Relaxed structures from a DFT study of randomly placed Al vacancies in ZrAl (Cmcm); 6.2 per 100 lattice sites, or 12% of the Al sites

They can include metastable forms, forms that only their symmetry keeps from distorting, and reference structures, such as a clean host or a free molecule. Many lattices were held, and may come from another functional. Learned potentials proposed many of the starting structures, and made any amorphous part.

A periodic cell (84 Al and 96 Zr atoms), relaxed in PBEsol with the lattice free:
180
Lattice="-6.6525 10.7837 8.3228 6.6548 10.7994 -8.3407 -13.316 0.0056 -8.3386" pbc="T T T"
Zr -6.571 9.101 -13.735
Al -8.209 11.57 -13.543
Al -4.984 11.563 -13.517
Zr -8.335 14.446 -13.464
Al -8.24 9.97 -11.477
Al -5.051 9.978 -11.501
Zr -9.928 12.587 -11.538
Al -10.122 15.48 -11.498
Al -10.004 4.62 -11.421
Zr -8.351 7.113 -11.411
Zr -6.573 12.384 -11.253
Zr -3.506 12.538 -11.237
Al -1.417 11.486 -9.593
Zr -8.219 14.472 -9.585
Zr -5.055 14.619 -9.646
Zr 0.014 9.033 -9.532
Zr -3.248 9.111 -9.462
Al -11.489 11.543 -9.38
Al 1.64 11.549 -9.434
Al -8.447 11.554 -9.364
Zr -11.698 14.399 -9.37
Zr -1.688 14.384 -9.381
Al -10.06 16.948 -9.41
Zr -11.607 3.55 -9.293
Zr -8.319 3.698 -9.28
Al -10.044 6.132 -9.267
Al -6.699 6.237 -9.288
Zr -9.923 8.997 -9.316
Zr -6.571 9.175 -9.296
Zr -3.355 12.469 -7.684
Zr -13.459 12.473 -7.582
Zr -6.434 12.487 -7.578
Al -11.805 9.964 -7.371
Al -9.9 15.363 -7.378
Al -6.652 15.424 -7.408
Al -3.43 15.381 -7.377
Zr -8.354 17.954 -7.359
Zr -13.259 1.692 -7.32
Al -13.377 4.596 -7.278
Zr -4.909 7.163 -7.273
Zr -1.653 7.2 -7.27
Al -1.612 10.038 -7.308
Al 1.518 10.004 -7.27
Al -8.249 10.137 -7.261
Al 4.95 10.093 -7.332
Zr 3.296 12.546 -7.285
Zr -0.014 12.567 -7.315
Al -13.366 15.412 -7.311
Zr -11.646 17.871 -7.3
Zr -10.018 1.72 -7.243
Al -6.556 4.647 -7.227
Al -3.268 4.642 -7.219
Al -4.77 9.983 -7.224
Zr -9.982 12.468 -7.158
Al -10.067 4.615 -7.113
Zr -8.426 7.152 -7.11
Zr -11.565 7.075 -6.958
Zr -10.016 9.312 -5.258
Al -14.936 11.569 -5.257
Al -11.94 11.572 -5.295
Zr -11.637 14.435 -5.272
Zr -8.286 14.441 -5.253
Zr -5.057 14.418 -5.268
Zr 1.673 14.44 -5.281
Zr -1.673 14.459 -5.28
Al -6.671 16.933 -5.275
Al 0.024 16.917 -5.252
Zr -10.056 19.811 -5.345
Zr -8.265 3.555 -5.249
Al -6.573 6.198 -5.202
Al 0.028 6.195 -5.183
Zr -13.363 8.964 -5.196
Zr -6.68 9.079 -5.216
Zr 3.349 9.053 -5.248
Al -4.797 11.617 -5.223
Al -1.793 11.634 -5.249
Al 1.599 11.573 -5.185
Zr -14.991 14.435 -5.191
Al -9.979 16.913 -5.25
Al -3.38 16.915 -5.232
Al -13.336 16.966 -5.212
Al -13.52 6.084 -5.136
Al -3.26 6.23 -5.135
Zr -6.787 19.848 -5.064
Al -8.528 0.661 -5.016
Zr -11.82 3.661 -5.01
Zr -1.696 3.696 -4.991
Zr -4.852 3.852 -4.983
Zr -0.126 9.156 -4.957
Zr -3.176 9.107 -4.902
Zr -6.433 1.743 -3.379
Zr -3.36 1.648 -3.271
Al -9.832 4.669 -3.251
Zr -11.529 7.112 -3.334
Zr -8.443 7.211 -3.336
Zr -10.026 12.487 -3.322
Al -4.799 20.791 -3.265
Zr -6.801 12.504 -3.223
Al -3.381 15.353 -3.169
Al 0.048 15.379 -3.179
Zr -8.337 17.884 -3.177
Zr -5.054 17.924 -3.156
Zr -1.632 17.915 -3.178
Al -6.816 4.678 -3.144
Al 0.238 4.656 -3.095
Zr -15.085 7.219 -3.089
Zr -5.018 7.193 -3.122
Zr 1.737 7.201 -3.145
Al -14.927 10.083 -3.092
Al -11.668 10.051 -3.116
Al -8.387 10.062 -3.103
Al -5.189 10.067 -3.103
Al 1.819 10.062 -3.119
Zr -16.622 12.488 -3.148
Al -9.992 15.392 -3.15
Al -6.673 15.395 -3.146
Al -13.29 15.452 -3.095
Zr -11.628 17.939 -3.115
Zr -1.594 6.968 -3.012
Zr -0.109 12.393 -3.021
Zr -13.32 12.584 -3.049
Zr -3.227 12.392 -2.926
Zr -3.253 9.127 -1.268
Zr -0.139 9.192 -1.261
Zr -4.904 3.687 -1.249
Zr -1.691 3.76 -1.218
Al -13.262 6.198 -1.176
Al -1.706 0.812 -1.076
Al -9.962 6.19 -1.125
Al -6.751 6.209 -1.11
Al -3.413 6.18 -1.07
Zr -13.297 9.032 -1.065
Al -18.241 11.444 -1.064
Al -5.167 11.569 -1.06
Zr -8.349 14.418 -1.052
Zr -1.648 14.491 -1.129
Al -3.339 16.947 -1.096
Al 0.042 16.953 -1.09
Al 0.246 6.224 -0.957
Zr -16.664 9.08 -0.985
Al -14.95 11.596 -0.968
Al -11.598 11.583 -0.973
Al -8.544 11.582 -0.976
Zr -5.017 14.442 -1.015
Zr -11.608 14.454 -0.999
Al -9.938 16.947 -1.041
Al -6.709 16.924 -1.049
Zr -3.365 19.822 -1.022
Zr 0.072 19.872 -1.004
Zr -10.012 9.064 -0.927
Zr -6.835 9.109 -0.872
Al -6.591 4.617 0.948
Zr -1.642 7.179 0.927
Zr -3.27 12.505 0.889
Al -3.285 4.635 0.992
Zr -11.622 7.164 1.009
Zr -5.044 7.165 1.003
Al -4.837 10.031 0.976
Al -1.751 10.009 0.986
Zr -6.705 12.531 1.007
Al -3.258 15.426 0.998
Zr -5.008 17.904 1.014
Zr -1.626 17.97 0.978
Zr -8.349 7.034 1.05
Al -14.885 10.051 1.082
Al -6.736 15.42 1.082
Al -11.831 10.045 1.156
Zr -13.249 12.52 1.276
Zr -10.105 12.498 1.322
Zr -6.702 9.028 2.937
Zr -9.815 9.083 2.918
Al -3.303 6.202 3.077
Al -8.139 11.527 3.126
Al -5.011 11.52 3.095
Zr -4.918 14.416 3.051
Al -3.289 16.939 3.096
Zr -3.367 9.108 3.231
Zr -5.029 7.215 5.155
Al -8.336 9.971 5.196
Zr -6.588 12.55 5.242

A periodic cell (84 Al and 96 Zr atoms), relaxed in PBEsol with the lattice free:
180
Lattice="10.0132 -10.7681 0.0171 10.0126 10.7673 -0.0389 -0.0183 -0.0439 16.6447" pbc="T T T"
Zr 14.934 -3.948 0.721
Zr 11.783 -3.628 0.748
Zr 8.215 -3.768 0.761
Al 11.406 -0.674 0.797
Al 13.119 -6.242 0.924
Zr 5 -3.743 0.879
Zr 13.303 1.719 0.879
Zr 9.998 -8.995 1.037
Al 10.154 -6.137 0.965
Al 5.125 -0.816 0.995
Al 8.354 -0.83 0.954
Al 18.564 -0.777 1.045
Zr 6.664 1.705 0.983
Zr 16.706 1.661 1.041
Zr 9.948 1.795 0.978
Al 13.133 4.636 1.017
Al 10.168 4.664 1.006
Al 1.579 -0.674 1.132
Zr 3.348 1.677 1.127
Zr 8.377 7.106 1.079
Zr 11.642 7.217 1.074
Zr 13.354 -1.691 2.733
Zr 16.485 -1.724 2.794
Zr 8.294 -7.112 2.906
Zr 8.253 3.704 2.905
Zr 15.022 3.679 2.939
Al 6.65 -4.665 3.002
Al 9.994 -4.588 2.963
Al 13.307 -4.624 3.004
Al 11.658 0.739 3.009
Al 14.911 0.775 3.017
Zr 4.959 3.613 3.017
Al 6.539 6.112 2.99
Zr 6.72 -1.8 3.083
Zr 3.395 -1.714 3.057
Zr 10.005 -1.738 3.073
Al 5.136 0.711 3.122
Al 18.3 0.736 3.093
Al 8.334 0.765 3.078
Al 10.016 6.119 3.131
Al 13.379 6.177 3.103
Zr 11.644 -7.185 3.153
Zr 11.654 3.629 3.186
Zr 10.047 8.998 3.195
Zr 10.06 -9.117 5.123
Al 6.734 -6.167 5.14
Al 9.9 -6.164 5.121
Al 13.328 -6.155 5.148
Zr 11.617 -3.68 5.133
Zr 8.367 -3.636 5.111
Al 11.772 -0.791 5.108
Al 14.91 -0.801 5.092
Al 18.176 -0.836 5.096
Zr 3.314 1.672 5.116
Zr 8.257 7.073 5.143
Zr 5.075 -3.681 5.241
Zr 14.97 -3.662 5.159
Al 1.79 -0.826 5.211
Al 5.025 -0.807 5.214
Al 8.353 -0.731 5.18
Zr 10.036 1.741 5.168
Zr 16.626 1.723 5.155
Zr 6.7 1.755 5.232
Zr 13.304 1.755 5.158
Al 6.68 4.609 5.166
Al 9.82 4.604 5.19
Al 13.414 4.604 5.198
Zr 11.633 7.023 5.251
Zr 9.945 8.889 7.144
Zr 11.606 -7.15 7.228
Zr 10.04 -1.727 7.233
Al 14.955 0.742 7.244
Al 18.393 0.696 7.202
Zr 4.925 3.623 7.249
Zr 8.385 -7.184 7.294
Al 6.847 -4.632 7.307
Al 9.959 -4.628 7.305
Al 13.247 -4.648 7.267
Zr 6.761 -1.733 7.295
Zr 13.282 -1.745 7.317
Zr 16.637 -1.748 7.267
Al 1.635 0.712 7.266
Al 5.007 0.74 7.297
Al 8.412 0.804 7.308
Al 11.675 0.776 7.277
Zr 15.127 3.646 7.266
Zr 11.57 3.773 7.308
Al 13.39 6.143 7.287
Al 6.589 6.176 7.275
Zr 3.372 -1.771 7.41
Zr 8.378 3.786 7.448
Zr 5.105 -3.656 9.337
Al 1.499 -0.854 9.329
Al 18.4 -0.858 9.313
Zr 16.711 1.676 9.318
Al 6.474 4.639 9.337
Al 13.432 4.591 9.323
Zr 9.987 -9.026 9.386
Al 6.822 -6.173 9.431
Al 13.219 -6.197 9.414
Zr 11.646 -3.646 9.436
Zr 14.877 -3.641 9.359
Al 5.188 -0.799 9.429
Al 14.976 -0.772 9.358
Zr 3.301 1.658 9.369
Zr 13.324 1.727 9.382
Zr 6.715 1.763 9.38
Zr 10.073 1.832 9.377
Zr 8.395 6.926 9.435
Zr 11.622 6.947 9.429
Al 10.034 -6.128 9.48
Al 8.448 -0.762 9.47
Al 11.558 -0.774 9.461
Zr 8.412 -3.631 9.564
Zr 8.425 3.841 11.19
Zr 3.289 -1.801 11.301
Zr 16.685 -1.797 11.379
Al 1.624 0.713 11.429
Al 18.354 0.71 11.417
Zr 15.059 3.56 11.363
Zr 11.632 3.769 11.394
Al 6.478 6.123 11.436
Al 13.534 6.12 11.423
Al 6.581 -4.633 11.522
Zr 13.339 -1.747 11.513
Al 4.993 0.729 11.453
Al 15.026 0.708 11.459
Al 11.709 0.8 11.528
Al 8.443 0.885 11.505
Zr 4.955 3.591 11.457
Zr 9.973 8.997 11.462
Al 13.331 -4.638 11.56
Zr 8.411 -7.089 11.653
Zr 11.634 -7.119 11.679
Al 10.145 -4.582 11.731
Zr 6.836 -1.683 11.749
Zr 9.966 -1.616 11.849
Zr 8.444 7.012 13.223
Zr 11.544 6.952 13.276
Al 1.768 -0.859 13.501
Al 18.206 -0.857 13.545
Al 4.777 -0.789 13.509
Zr 6.652 1.659 13.534
Zr 3.278 1.773 13.513
Zr 16.738 1.772 13.484
Al 6.774 4.531 13.478
Al 9.848 4.507 13.485
Al 13.434 4.582 13.5
Zr 9.983 -9.2 13.567
Al 6.463 -6.205 13.628
Al 15.084 -0.807 13.578
Zr 10.088 1.671 13.636
Zr 13.418 1.758 13.581
Al 13.503 -6.122 13.682
Zr 8.142 -3.917 13.713
Zr 15.023 -3.691 13.744
Zr 5.057 -3.69 13.752
Al 11.909 -0.642 13.793
Zr 11.952 -3.599 13.864
Zr 9.797 -1.877 15.31
Zr 11.536 -7.212 15.393
Zr 6.714 -1.653 15.376
Al 10.01 -4.826 15.469
Al 8.284 0.69 15.55
Zr 11.637 3.564 15.462
Al 6.979 6.105 15.52
Al 9.976 6.111 15.538
Al 13.09 6.108 15.537
Zr 10.038 8.975 15.473
Al 1.699 0.688 15.624
Al 18.316 0.695 15.605
Al 4.913 0.755 15.599
Al 15.186 0.793 15.587
Zr 8.223 -7.123 15.742
Zr 3.29 -1.803 15.714
Zr 8.313 3.563 15.748
Zr 5.14 3.68 15.707
Zr 15.012 3.68 15.792
Zr 16.623 -1.77 15.857
Zr 13.611 -1.575 15.935

A periodic cell (84 Al and 96 Zr atoms), relaxed in PBEsol with the lattice free:
180
Lattice="6.6652 0.0373 -12.4835 13.3321 -0.028 8.3229 -1.6635 -16.1755 0.0496" pbc="T T T"
Al 6.65 -6.146 -11.473
Zr 6.562 -9.072 -11.425
Zr 5.109 -14.573 -11.188
Zr 6.653 -12.326 -9.47
Zr 10.009 -1.64 -9.465
Al 8.446 -9.927 -9.443
Zr 4.981 -7.108 -9.388
Al 9.864 -4.571 -9.42
Zr 6.673 -1.673 -9.351
Zr 9.966 -12.476 -9.343
Al 4.903 -10.002 -9.349
Zr 8.317 -7.098 -9.318
Al 6.696 -4.609 -9.328
Zr 5.156 -14.497 -7.5
Zr 11.62 -14.524 -7.458
Zr 8.287 -14.449 -7.508
Zr 11.706 -3.621 -7.502
Al 10.191 -6.158 -7.354
Al 4.954 -11.577 -7.272
Al 8.32 -11.498 -7.273
Al 11.569 -11.509 -7.276
Zr 6.683 -9.057 -7.336
Al 13.108 -6.176 -7.342
Zr 5.026 -3.612 -7.282
Al 8.41 -0.827 -7.269
Zr 3.412 -9.024 -7.151
Zr 9.953 -9.014 -7.25
Zr 13.303 -9.03 -7.207
Al 3.471 -6.163 -7.167
Al 6.608 -6.153 -7.244
Zr 8.361 -3.694 -7.177
Al 11.465 -0.766 -7.234
Al 5.052 -0.749 -7.239
Zr 6.686 -12.611 -5.254
Zr 13.32 -12.509 -5.3
Al 15.141 -10.12 -5.324
Al 16.768 -4.68 -5.312
Zr 13.336 -1.782 -5.313
Al 6.719 -15.415 -5.197
Al 13.246 -15.412 -5.22
Al 3.49 -15.325 -5.192
Al 9.94 -15.327 -5.208
Zr 14.93 -7.095 -5.247
Zr 8.418 -7.045 -5.229
Al 10.195 -4.637 -5.193
Al 13.187 -4.649 -5.201
Zr 3.31 -1.769 -5.216
Zr 16.658 -1.775 -5.247
Al 16.743 -15.433 -5.103
Zr 9.956 -12.477 -5.119
Al 1.807 -10.014 -5.056
Al 5.162 -10.045 -5.082
Al 11.543 -10.01 -5.132
Al 8.225 -9.945 -5.079
Al 6.62 -4.655 -5.122
Zr 3.387 -12.475 -5.027
Zr 5.193 -7.207 -5.001
Zr 11.593 -7.176 -4.994
Al 3.586 -4.677 -5.049
Zr 6.779 -1.691 -5.022
Zr 9.946 -1.697 -4.95
Zr 16.813 -12.532 -4.904
Zr 1.507 -3.737 -3.303
Zr 14.964 -14.414 -3.151
Zr 13.392 -9.026 -3.181
Zr 8.423 -3.721 -3.208
Zr 15.018 -3.676 -3.206
Al 4.817 -0.686 -3.188
Al 11.939 -0.711 -3.177
Zr 1.657 -14.411 -3.101
Zr 11.696 -14.378 -3.088
Al 11.76 -11.53 -3.075
Al 14.856 -11.518 -3.124
Zr 16.598 -9.064 -3.096
Al 16.612 -6.166 -3.136
Zr 18.293 -3.704 -3.061
Al 1.621 -0.765 -3.146
Al 14.97 -0.786 -3.146
Al 18.301 -0.822 -3.121
Zr 5.079 -14.539 -2.992
Zr 8.284 -14.509 -3
Al 1.537 -11.578 -3.019
Al 5.204 -11.593 -3.025
Al 8.198 -11.548 -3.048
Al 3.564 -6.244 -2.959
Al 13.335 -6.157 -3.007
Al 7.013 -6.188 -2.861
Zr 5.159 -3.651 -2.906
Zr 11.651 -3.672 -2.944
Zr 3.525 -9.184 -2.83
Zr 9.88 -9.083 -2.831
Al 9.86 -6.183 -2.841
Zr 6.669 -9.05 -2.686
Zr 9.864 -1.503 -1.575
Zr 6.703 -1.558 -1.432
Zr 16.754 -12.527 -1.235
Zr 1.548 -7.134 -1.175
Zr 3.39 -12.476 -1.056
Al 3.168 -4.58 -1.101
Zr 3.284 -1.746 -1.072
Al 0.033 -15.389 -0.962
Al 3.236 -15.354 -0.954
Al 10.07 -15.418 -1.01
Al 13.361 -15.428 -0.996
Al 16.505 -15.447 -0.994
Zr 9.977 -12.464 -1.049
Al 1.529 -10.018 -1.021
Al 11.856 -9.977 -0.975
Al 14.999 -10.03 -0.966
Al 16.582 -4.652 -0.97
Zr 13.363 -1.773 -0.956
Zr 16.657 -1.788 -1.02
Zr 6.684 -12.627 -0.917
Zr 13.362 -12.545 -0.908
Zr 15.05 -7.173 -0.943
Al 13.502 -4.638 -0.917
Zr -0.149 -12.477 -0.791
Al 7.039 -4.305 -0.764
Al 6.583 -15.495 -0.73
Zr 11.599 -6.999 -0.733
Zr 5.306 -6.777 -0.657
Al 9.889 -4.315 -0.741
Zr 8.414 -6.678 -0.073
Zr 6.688 -9.219 0.772
Zr 3.528 -9.074 0.768
Zr 9.861 -9.137 0.868
Zr 8.4 -2.056 0.924
Al 5.114 -0.853 0.933
Al 11.381 -0.884 0.943
Al 1.791 -11.53 1.015
Al 3.105 -6.137 0.975
Zr 4.915 -3.657 0.972
Zr 1.529 -3.645 0.97
Al 1.641 -0.793 1.037
Al 15.063 -0.755 1.05
Zr 11.646 -14.481 1.087
Zr 8.401 -14.4 1.063
Zr 15.006 -14.417 1.149
Al 5.033 -11.621 1.086
Al 8.336 -11.58 1.093
Al 11.572 -11.571 1.084
Al 15.186 -11.566 1.088
Zr 13.382 -9.049 1.229
Zr 11.825 -3.704 1.208
Zr 1.643 -14.513 1.29
Zr 4.861 -14.527 1.296
Al 13.501 -6.157 1.262
Zr 15.047 -3.71 1.315
Al 9.492 -4.677 2.468
Zr 5.104 -7.048 2.745
Al 6.841 -4.641 2.77
Zr 11.309 -7.02 2.872
Al 6.817 -15.683 2.999
Zr 13.293 -1.695 3.019
Zr 13.339 -12.49 3.099
Al 5.034 -9.972 3.092
Al 11.486 -10.012 3.109
Zr 8.186 -7.243 3.098
Al 9.981 -15.474 3.154
Al 13.289 -15.404 3.175
Zr 6.674 -12.648 3.218
Zr 9.921 -12.572 3.244
Al 8.268 -10.126 3.196
Zr 6.533 -1.708 3.208
Zr 15.191 -7.178 3.278
Zr 10.111 -1.894 3.28
Zr 11.568 -3.878 4.798
Al 13.174 -6.245 5.007
Zr 13.233 -9.053 5.141
Zr 9.966 -8.845 5.112
Al 11.687 -11.567 5.249
Zr 8.301 -3.822 5.165
Al 8.348 -0.832 5.169
Al 11.758 -0.827 5.227
Zr 8.361 -14.538 5.27
Zr 11.633 -14.424 5.281
Al 13.141 -4.68 7.152
Al 11.519 -10.026 7.275
Zr 11.629 -7.187 7.269
Zr 13.344 -1.819 7.28
